Relaxed point defects in CoSi2 (Fm-3m)

Each is one defect in a periodic cell, named by the atoms that it adds and removes. Nearby atoms may have rearranged, and its site needn't be the most stable one. Unless it was free, the lattice is the bulk crystal's, which may come from another functional.

One interstitial H atom (Co16HSi32), relaxed in r2SCAN with the lattice free:
49
Lattice="-5.3406 5.2822 5.3406 -5.3406 -5.2822 5.3406 5.3406 -5.2822 5.3406" pbc="T T T"
Si -1.352 -1.346 4.001
Si 1.322 -1.319 4.001
Si -4.008 1.321 4.009
Si -1.36 1.321 4.009
Co 0.004 -5.268 5.333
Co 5.31 -5.268 5.333
H -2.684 -4.199 5.333
Co -2.684 -2.75 5.333
Co 2.657 -2.639 5.333
Co -0.031 -0.018 5.333
Si -4.014 -6.585 6.664
Si -1.354 -6.585 6.664
Si -4.092 -3.975 6.742
Si -1.275 -3.975 6.742
Si 1.34 -3.961 6.679
Si 3.974 -3.961 6.679
Si -4.016 -1.346 6.665
Si -1.352 -1.346 6.665
Si 1.322 -1.319 6.666
Si -4.008 1.321 6.658
Si -1.36 1.321 6.658
Co -2.684 -5.268 8.021
Co 2.657 -5.3 8.021
Co -5.375 -2.63 8.024
Co 0.007 -2.63 8.024
Co -2.684 -0.018 7.986
Co -5.333 2.652 7.983
Si -1.349 -6.601 9.341
Si 1.325 -6.628 9.342
Si -6.694 -1.303 9.344
Si -4.016 -1.319 9.339
Si -1.351 -1.319 9.339
Si -6.616 1.307 9.266
Si -4 1.321 9.328
Si -1.367 1.321 9.328
Si -4.03 -3.961 9.357
Si -1.338 -3.961 9.357
Co 0.004 -5.3 10.674
Co -8.024 -2.62 10.674
Co -2.684 -2.639 10.674
Si -1.349 -6.601 12.007
Si -4.03 -3.961 11.991
Si -1.338 -3.961 11.991
Si -4.016 -1.319 12.009
Si -1.351 -1.319 12.009
Co -2.684 -5.268 13.327
Co -5.375 -2.63 13.324
Si -4.092 -3.975 14.606
Si -4.014 -6.585 14.685
